Relaxed structures: amorphous Ta51Cu27N22

A learned potential made each cell by melting and quenching, and DFT then relaxed it at 0 K.

A cell of the glass, with its volume free (27 Cu, 22 N and 51 Ta atoms), relaxed in r2SCAN:
100
Lattice="11.1591 0 0 0 11.1591 0 0 0 11.1591" pbc="T T T"
Cu 8.853 3.258 0.043
Ta 6.561 4.852 0.018
Ta 10.547 10.283 0.002
Ta 3.882 6.655 0.204
Ta 8.026 9.375 0.449
Ta 10.13 6.825 0.467
Cu 1.92 3.005 0.632
N 8.046 6.289 0.646
N 5.851 9.464 0.728
N 7.32 0.287 0.779
Cu 1.423 5.382 0.888
N 2.545 8.007 1.133
Ta 6.557 2.249 1.184
Ta 6.311 7.5 1.226
N 9.871 8.663 1.263
Ta 3.958 9.5 1.514
Cu 10.753 3.808 1.596
Ta 3.93 1.302 1.75
Ta 4.199 4.157 1.833
N 2.283 10.868 1.814
Ta 0.737 1.246 1.939
Ta 0.876 9.051 1.939
Ta 9.028 0.916 2.025
N 6.375 4.176 2.15
Ta 8.432 5.032 2.246
N 10.667 10.798 2.328
Ta 6.578 10.54 2.512
Cu 0.179 6.385 2.736
Ta 2.778 6.762 2.844
N 4.58 10.815 3.074
N 7.066 1.366 3.195
Ta 9.293 9.348 3.175
N 4.075 2.361 3.469
Ta 1.696 3.776 3.488
Cu 9.943 2.668 3.632
N 3.491 5.017 3.618
Ta 5.644 5.652 3.603
Cu 7.501 7.607 3.614
Cu 5.077 8.217 3.734
Ta 2.681 0.05 3.897
N 1.309 1.685 3.906
Ta 7.115 3.283 4.034
Cu 10.47 4.845 4.247
Ta 10.87 0.202 4.426
Cu 0.56 8.634 4.43
Ta 5.366 0.902 4.611
Cu 2.906 8.475 4.645
Cu 9.822 7.229 4.744
Ta 8.215 0.644 4.934
Cu 8.152 5.614 4.892
Cu 1.234 6.292 4.991
Cu 6.931 9.582 5.035
Ta 4.285 3.612 5.082
N 2.139 3.747 5.467
Cu 6.42 7.392 5.798
Ta 1.211 1.991 5.968
Cu 4.663 9.558 6.041
Ta 9.211 3.424 6.054
Ta 9.884 9.438 6.205
Ta 1.835 10.185 6.213
Ta 4.03 6.773 6.33
Cu 3.689 0.693 6.454
Cu 6.702 2.366 6.463
N 0.073 0.051 6.607
Cu 10.585 5.709 6.704
Ta 6.502 4.95 6.786
N 8.353 10.69 6.844
N 4.272 4.736 7.01
Ta 2.096 4.841 7.149
Cu 8.445 7.045 7.089
Ta 1.389 7.707 7.192
Ta 9.691 1.13 7.458
Ta 6.5 0.017 7.614
Ta 4.339 2.697 7.76
Cu 0.012 3.364 7.935
Cu 2.224 1.228 8.448
Ta 5.717 8.112 8.363
Ta 3.359 9.97 8.629
Ta 0.453 10.239 8.556
Ta 8.989 4.509 8.662
Cu 3.282 7.285 8.84
Ta 8.592 9.54 8.757
Ta 10.385 7.467 8.868
N 5.363 10.032 8.92
N 6.992 4.862 8.975
Ta 4.81 5.215 9.005
Ta 6.771 2.689 9.135
N 10.028 0.158 9.345
Cu 1.981 3.471 9.351
Cu 1.418 5.942 9.571
Ta 7.819 6.945 9.767
Ta 11.07 1.896 10.238
Ta 8.345 0.844 10.283
N 5.751 6.882 10.274
Ta 4.206 2.657 10.44
Cu 10.969 4.481 10.358
Ta 1.594 8.4 10.427
Ta 5.546 11.144 10.622
Ta 2.202 0.108 10.854
N 4.416 4.654 10.998

A cell of the glass, with its volume free (27 Cu, 22 N and 51 Ta atoms), relaxed in r2SCAN:
100
Lattice="11.201 0 0 0 11.201 0 0 0 11.201" pbc="T T T"
Cu 0.804 2.877 0.023
Ta 4.762 8.296 0.35
Ta 7.356 1.59 0.521
Cu 0.089 7.693 0.458
N 2.826 8.868 0.452
Cu 10.122 1.291 0.819
Ta 1.213 10.191 0.808
Cu 7.022 4.289 0.955
Cu 8.752 5.934 1.122
Ta 4.933 2.991 1.253
Ta 11.197 5.299 1.332
Cu 6.389 6.652 1.41
N 0.697 0.887 1.709
N 9.196 8.474 1.731
Ta 8.905 10.463 1.845
Ta 2.393 4.226 1.922
Ta 5.45 11.035 1.864
Ta 2.706 1.376 2.036
Cu 8.932 3.377 1.96
Ta 2.335 7.434 1.97
N 7.381 0.541 2.324
Cu 4.435 5.842 2.542
Ta 0.099 2.727 2.64
N 1.31 9.206 2.693
N 4.652 1.818 2.932
Ta 10.774 8.036 2.947
Ta 7.77 7.999 3.108
Ta 6.697 2.282 3.401
Ta 5.159 8.777 3.449
Ta 0.214 10.92 3.414
Cu 9.691 5.055 3.452
Ta 6.855 5.233 3.601
N 2.3 0.254 3.915
Cu 0.815 5.63 3.88
N 11.024 1.78 4.342
Ta 2.595 9.26 4.339
Ta 7.225 10.855 4.267
Ta 4.298 0.43 4.412
N 4.983 5.443 4.46
Ta 4.459 3.402 4.611
Ta 3.19 6.382 4.834
Cu 9.553 9.476 4.82
N 7.999 1.544 4.864
Ta 8.952 6.731 5.236
N 4.298 8.174 5.288
Ta 8.275 3.57 5.386
Cu 2.132 4.039 5.406
Ta 1.552 1.494 5.455
Cu 0.666 7.568 5.453
Ta 9.775 0.876 5.669
N 7.33 5.355 5.709
Cu 7.42 8.889 5.687
Ta 10.844 3.931 5.82
Ta 5.826 6.826 6.032
Cu 0.423 9.974 6.034
Ta 6.436 1.723 6.426
Ta 5.13 9.857 6.393
Cu 2.685 10.588 6.543
N 4.882 3.097 6.55
N 11.183 1.987 6.875
N 3.936 6.125 6.947
N 7.781 7.423 6.884
Cu 10.599 6.343 7.058
Cu 2.747 8.345 7.084
Cu 7.811 10.794 7.318
Ta 3.745 1.457 7.353
N 7.554 3.33 7.387
Ta 1.804 5.874 7.471
Ta 8.223 5.423 7.696
Cu 0.545 8.32 7.877
Ta 9.295 8.555 7.865
Ta 9.339 2.251 8.004
Ta 4.016 4.251 7.955
Cu 10.433 10.861 7.961
Ta 1.42 2.968 8.051
Cu 10.675 4.447 8.451
Ta 6.731 8.443 8.498
Ta 4.48 7.017 8.753
N 2.232 1.302 8.858
Cu 4.231 9.721 8.874
Ta 1.777 10.59 8.861
Ta 5.931 0.567 9.119
Ta 6.607 3.387 9.26
N 8.393 7.173 9.254
N 5.208 5.101 9.41
N 8.06 1.881 9.702
Ta 10.289 6.479 9.774
Cu 11.153 1.004 9.887
Ta 2.119 7.904 9.948
Ta 8.749 11.072 9.934
Cu 10.88 9.391 9.992
Ta 1.617 5.137 10.238
Ta 6.953 6.005 10.186
Ta 3.414 2.129 10.293
Ta 9.371 3.576 10.537
N 5.519 2.062 10.611
Cu 6.543 10.079 10.954
Ta 8.494 8.351 11.055
Cu 3.592 10.786 11.09
Ta 4.194 5.423 11.177

A cell of the glass, with its volume free (27 Cu, 22 N and 51 Ta atoms), relaxed in r2SCAN:
100
Lattice="11.1394 0 0 0 11.1394 0 0 0 11.1394" pbc="T T T"
Ta 6.826 1.307 0.061
N 8.915 2.15 0.248
Ta 9.372 6.125 0.162
Cu 6.484 6.149 0.411
Cu 9.64 8.933 0.421
N 2.623 0.076 0.531
Ta 0.794 7.375 0.625
Cu 3.93 6.678 0.742
Ta 1.423 1.774 0.91
Ta 5.987 9.459 1.094
N 6.846 3.138 1.223
N 0.004 5.388 1.171
Ta 4.945 3.876 1.291
Ta 9.47 0.53 1.402
Ta 10.209 3.373 1.493
N 0.177 10.778 1.673
N 6.845 0.258 1.832
N 3.976 9.362 1.768
Ta 1.886 4.558 1.866
Ta 4.432 0.399 1.969
Ta 8.147 7.697 2.162
Ta 1.962 9.893 2.197
Ta 7.798 4.709 2.409
N 3.772 4.853 2.794
N 0.815 8.177 2.833
N 6.27 8.255 2.84
Ta 6.542 2.092 3.005
Ta 5.363 6.221 3.076
Ta 10.677 6.312 3.089
Ta 2.558 7.044 3.051
Ta 10.316 9.462 3.162
Ta 0.567 1.1 3.423
N 9.611 0.334 3.522
N 9.742 4.434 3.451
Ta 3.742 2.594 3.675
Ta 4.606 9.116 3.742
Ta 9.155 2.427 3.815
Ta 7.525 10.817 3.8
N 1.376 5.585 3.935
N 7.276 5.969 4.041
N 9.325 7.627 4.046
Cu 2.876 0.113 4.203
Ta 0.506 3.753 4.493
N 5.604 2.495 4.807
Ta 7.342 8.072 4.771
Ta 3.202 4.848 4.93
Ta 1.596 9.121 5.064
N 10.865 9.767 5.134
Ta 9.048 5.567 5.188
N 6.248 9.789 5.232
Ta 5.177 0.454 5.349
Cu 3.644 7.383 5.398
Ta 9.878 0.313 5.669
Ta 6.059 5.792 5.763
Ta 2.113 1.944 5.941
Ta 7.416 2.039 5.865
Ta 1.079 6.473 5.937
Ta 9.914 8.273 6.108
Cu 9.852 3.178 6.305
Ta 4.906 3.289 6.546
Cu 3.176 10.396 6.466
Ta 5.281 8.709 6.856
Ta 7.77 10.125 6.887
Cu 7.846 4.426 7.035
N 0.493 8.203 7.152
Cu 0.062 1.646 7.509
Ta 1.087 4.247 7.516
Ta 4.035 5.97 7.535
Cu 3.741 1.301 7.793
Cu 9.89 5.76 7.81
N 1.942 6.21 7.842
Ta 7.55 7.3 7.835
Cu 6.038 0.716 8.005
Cu 8.76 1.156 7.999
Ta 2.327 8.322 8.023
N 9.018 8.816 8.005
Cu 1.66 11.044 8.253
Cu 10.372 10.569 8.392
Cu 7.156 2.738 8.484
Cu 3.341 3.616 8.546
Cu 9.594 3.585 8.602
Cu 6.368 5.094 8.689
Cu 4.071 10.141 8.668
Ta 10.58 8.011 9.126
Cu 1.679 2.115 9.263
Ta 5.202 7.66 9.566
Cu 6.249 10.079 9.635
Cu 5.289 2.941 9.744
Ta 2.394 6.088 9.814
Ta 10.368 1.637 10.034
N 1.457 8.216 9.96
Cu 8.568 10.595 10.095
Cu 4.675 5.134 10.209
Ta 3.987 0.908 10.369
Ta 0.271 4.396 10.395
Cu 7.639 8.118 10.535
Ta 7.926 3.851 10.697
Ta 0.63 10.362 10.749
Cu 2.901 3.555 10.854
Ta 3.21 9.11 10.919

A cell of the glass, with its volume free (27 Cu, 22 N and 51 Ta atoms), relaxed in r2SCAN:
100
Lattice="11.1032 0 0 0 11.1032 0 0 0 11.1032" pbc="T T T"
Cu 2.172 1.06 0.08
N 9.613 7.379 0.055
N 6.737 9.088 0.12
Ta 0.511 6.724 0.155
Cu 10.951 1.552 0.276
N 3.42 4.6 0.255
Ta 6.574 0.03 0.798
Cu 8.557 2.447 0.777
Ta 7.641 7.281 0.799
Ta 5.352 5.377 1.038
Ta 4.049 2.86 1.239
Ta 10.535 3.935 1.169
Cu 7.893 4.638 1.289
Ta 5.11 8.54 1.336
N 3.845 6.875 1.528
Ta 10.03 8.688 1.742
Ta 9.19 0.404 1.91
Ta 2.212 8.412 1.877
Ta 3.578 11.028 1.877
Cu 0.743 10.973 1.998
Cu 1.543 2.465 2.056
Ta 2.313 5.342 2.056
Cu 6.521 2.827 2.256
N 6.312 7.081 2.444
Cu 9.575 5.836 2.535
N 5.615 10.186 2.527
Cu 4.804 4.286 3.376
Ta 7.335 8.77 3.405
Cu 0.35 4.234 3.535
N 2.276 6.967 3.498
Cu 4.569 1.819 3.629
Ta 6.818 0.439 3.697
Ta 8.857 3.153 3.688
Ta 7.086 5.525 3.696
Ta 4.397 6.953 3.684
Ta 0.247 7.241 3.737
N 9.548 8.47 3.724
Cu 0.09 1.662 3.796
Cu 2.389 1.055 3.946
N 8.84 1.071 3.954
Cu 2.689 3.429 4.026
Cu 1.496 9.937 4.014
Ta 4.313 9.86 4.32
Ta 9.961 10.375 4.4
N 5.65 8.377 4.755
Cu 6.387 2.841 4.86
Cu 9.936 5.435 5.012
Ta 8.813 7.689 5.424
N 8.236 9.972 5.43
Ta 2.274 7.937 5.511
Cu 10.703 3.308 5.624
Ta 1.74 5.28 5.604
N 3.759 6.338 5.652
Cu 2.286 0.193 6.116
Ta 4.931 0.83 6.106
Ta 8.288 1.187 6.121
Ta 4.547 4.347 6.078
Ta 6.076 6.789 6.082
Cu 11.054 0.926 6.247
Ta 7.743 4.509 6.243
Ta 6.491 9.535 6.373
Cu 0.567 9.664 6.424
Ta 2.017 2.848 6.704
Cu 10.905 7.349 6.728
N 1.65 6.659 7.203
N 4.086 2.684 7.274
N 5.099 8.205 7.359
Cu 9.819 5.314 7.512
Ta 3.745 9.668 7.539
Ta 9.28 9.979 7.534
Cu 9.991 2.66 7.657
Ta 6.151 2.555 7.766
Ta 3.757 6.651 7.762
Ta 8.137 7.304 7.99
N 7.386 9.304 8.413
Ta 1.073 5.159 8.523
Ta 3.319 1.179 8.583
Cu 8.267 3.702 8.649
N 1.676 3.001 8.725
Ta 1.65 8.206 8.654
Ta 6.256 0.016 8.796
Ta 0.579 1.051 8.786
Ta 6.14 5.343 8.797
N 1.995 10.455 9.058
Cu 10.315 7.784 9.195
Ta 3.891 3.936 9.276
N 10.109 10.782 9.333
Ta 5.771 8.188 9.487
Ta 8.769 1.262 9.626
N 7.339 6.749 9.788
Ta 9.081 5.481 10.209
N 11.023 4.824 10.409
Ta 8.584 9.661 10.361
Ta 3.515 9.85 10.401
Ta 3.337 6.605 10.548
Ta 6.452 2.971 10.562
Ta 0.5 9.986 10.632
Cu 4.637 1.132 10.677
Ta 1.637 3.616 10.757
N 1.969 8.321 10.806

A cell of the glass, with its volume free (27 Cu, 22 N and 51 Ta atoms), relaxed in r2SCAN:
100
Lattice="11.1351 0 0 0 11.1351 0 0 0 11.1351" pbc="T T T"
Cu 1.595 2.284 0.064
Cu 9.516 6.028 0.06
Cu 7.207 7.473 0.089
Ta 5.872 10.094 0.11
Cu 10.712 0.874 0.342
Ta 3.947 3.853 0.282
Cu 0.951 4.58 0.26
Cu 6.639 4.64 0.26
Ta 8.896 9.936 0.427
Cu 4.654 6.371 0.476
Ta 0.97 7.401 0.466
N 10.54 8.701 0.542
N 7.833 2.458 0.759
N 7.285 11.124 1.098
Ta 5.918 1.894 1.437
Ta 3.39 9.512 1.467
N 4.607 0.136 1.782
N 1.386 5.894 1.843
Cu 7.794 6.013 1.852
Cu 5.713 7.845 2.035
Ta 2.589 1.044 2.1
Ta 8.853 0.969 2.079
Ta 0.361 9.968 2.119
Ta 9.375 7.879 2.163
N 1.813 8.387 2.187
Ta 10.534 5.283 2.266
Ta 0.017 2.57 2.488
Ta 8.146 3.611 2.564
Ta 2.258 4.098 2.562
Ta 5.464 5.01 2.698
Ta 3.249 6.755 2.741
Ta 6.481 10.155 2.98
Cu 4.35 2.801 3.344
Ta 0.692 7.292 3.611
N 10.493 8.786 3.707
Cu 7.005 1.469 3.806
N 9.926 3.923 3.771
N 7.167 5.11 3.923
Cu 4.299 8.805 3.922
Cu 0.165 0.506 4.106
Ta 9.04 10.155 4.091
Ta 4.524 0.401 4.211
Ta 7.34 7.37 4.209
Cu 2.251 10.242 4.169
N 2.16 5.783 4.311
Ta 2.169 2.038 4.701
Ta 9.425 2.186 4.92
Ta 0.531 4.549 4.899
N 7.27 9.483 4.909
Cu 5.008 6.708 5.019
Ta 6.324 3.515 5.073
Ta 3.568 4.603 5.271
Ta 8.766 4.987 5.269
Ta 0.206 9.336 5.632
N 8.682 6.998 5.727
Ta 2.388 7.492 5.665
Ta 7.047 0.37 6.101
Ta 5.516 9.103 6.115
N 4.87 0.068 6.31
Cu 9.643 0.164 6.317
Cu 0.519 1.271 6.57
Ta 8.591 8.802 6.65
Ta 4.434 2.103 6.755
Ta 2.872 10.282 6.783
Cu 2.053 3.302 6.892
Ta 10.388 6.538 6.99
Cu 6.706 6.818 7.027
Ta 7.998 2.921 7.326
Cu 5.764 4.626 7.269
Ta 10.74 3.629 7.441
N 9.047 4.853 7.368
Cu 1.695 5.637 7.47
N 6.971 9.93 7.457
Ta 4.115 7.017 7.588
N 10.586 8.662 7.552
N 4.409 9.122 8.005
N 7.051 1.331 8.269
Cu 3.714 4.348 8.388
N 1.681 10.326 8.483
Ta 10.652 10.652 8.516
Ta 5.374 10.956 8.469
Ta 2.336 1.297 8.557
Ta 1.392 8.233 8.583
N 4.354 1.688 8.84
Ta 8.168 5.472 9.048
Ta 7.261 8.809 9.103
Cu 1.545 3.769 9.281
Cu 10.834 1.962 9.359
Ta 5.949 3.058 9.385
Cu 0.081 5.745 9.417
N 8.895 10.114 9.42
Cu 5.583 5.904 9.463
Ta 9.874 8.089 9.573
Cu 2.738 5.955 9.902
Ta 4.201 8.381 9.961
Ta 7.799 0.989 10.195
N 2.331 8.75 10.62
Ta 1.56 10.645 10.556
Ta 4.03 0.965 10.789
Ta 9.377 3.425 11.025

A cell of the glass, with its volume free (27 Cu, 22 N and 51 Ta atoms), relaxed in r2SCAN:
100
Lattice="11.1246 0 0 0 11.1246 0 0 0 11.1246" pbc="T T T"
Ta 9.623 0.592 0.028
Ta 5.658 8.773 0.087
Ta 9.042 8.783 0.056
Ta 3.529 10.791 0.092
Ta 1.134 5.981 0.411
Cu 7.379 6.667 0.372
Ta 8.31 3.194 0.523
N 5.387 6.739 0.64
N 11.006 7.801 0.655
N 1.417 3.668 0.825
Ta 6.524 0.047 1.008
Cu 4.211 2.042 1.019
N 10.307 2.262 1.119
Ta 5.374 4.679 1.099
Ta 1.303 1.365 1.214
N 9.08 5.114 1.238
N 8.588 10.42 1.318
Ta 3.403 7.018 1.423
Ta 1.371 8.751 1.745
N 2.434 10.692 1.821
Ta 10.802 4.206 2.012
Ta 9.829 6.952 2.103
N 6.235 9.374 2.13
Cu 6.375 2.407 2.232
Cu 10.458 10.447 2.414
Ta 2.713 3.835 2.456
Ta 5.897 7.356 2.648
Ta 4.238 9.886 2.638
Ta 7.68 4.937 2.718
Cu 8.301 0.763 2.759
Ta 8.174 9.102 2.981
Cu 3.758 1.468 3.351
Ta 1.393 6.184 3.354
Ta 10.605 1.894 3.488
N 9.412 3.716 3.63
Cu 4.071 5.726 3.59
Ta 1.603 10.775 3.699
Cu 6.038 0.506 3.855
Cu 5.499 3.935 3.895
N 9.281 7.571 4.066
Ta 7.916 2.566 4.457
Cu 0.893 3.961 4.475
Ta 3.175 8.057 4.451
Ta 0.103 8.31 4.49
Ta 9.819 5.585 4.676
Cu 5.879 9.244 4.703
Ta 9.505 10.845 4.923
N 0.334 0.848 4.986
Cu 5.579 6.832 5.142
Ta 2.095 1.937 5.312
Cu 7.248 5.178 5.251
Cu 4.926 2.154 5.351
Cu 3.322 4.3 5.444
N 1.954 9.427 5.48
Ta 3.774 10.671 5.69
Ta 8.055 8.093 5.779
Ta 1.237 5.83 6.242
N 9.983 9.226 6.165
Ta 6.962 0.06 6.308
Cu 9.16 1.741 6.544
Ta 0.631 10.635 6.544
Cu 10.947 3.524 6.669
Cu 3.835 6.414 6.819
Ta 6.75 3.195 7.009
Ta 5.332 8.584 7.189
Ta 8.909 5.002 7.333
Cu 6.277 5.977 7.289
Ta 2.216 8.325 7.269
Ta 10.364 7.509 7.396
N 5.097 10.63 7.44
N 7.534 9.466 7.49
Cu 2.137 1.075 7.682
Ta 4.611 1.449 7.777
Cu 1.884 3.415 8.019
N 6.733 1.385 8.134
Ta 4.324 4.202 8.104
N 0.54 9.287 8.136
Cu 10.929 1.585 8.239
Ta 9.474 10.18 8.171
Cu 0.29 5.158 8.639
Cu 3.378 10.3 8.612
Ta 7.693 7.6 8.842
Ta 8.522 2.101 9.027
Cu 2.387 6.198 8.999
Ta 6.701 10.588 9.143
N 5.789 8.5 9.194
Ta 7.125 4.756 9.441
N 9.639 7.523 9.464
Ta 4.879 6.596 9.643
Ta 0.996 10.955 9.686
Cu 2.937 1.723 9.808
Ta 0.404 8.149 9.837
Ta 5.79 2.367 10.098
N 5.091 4.461 10.058
Cu 2.932 8.451 10.245
N 10.348 10.041 10.189
Ta 0.162 3.149 10.367
Ta 9.559 5.573 10.386
N 7.48 1.152 10.654
Ta 3.083 4.05 10.688
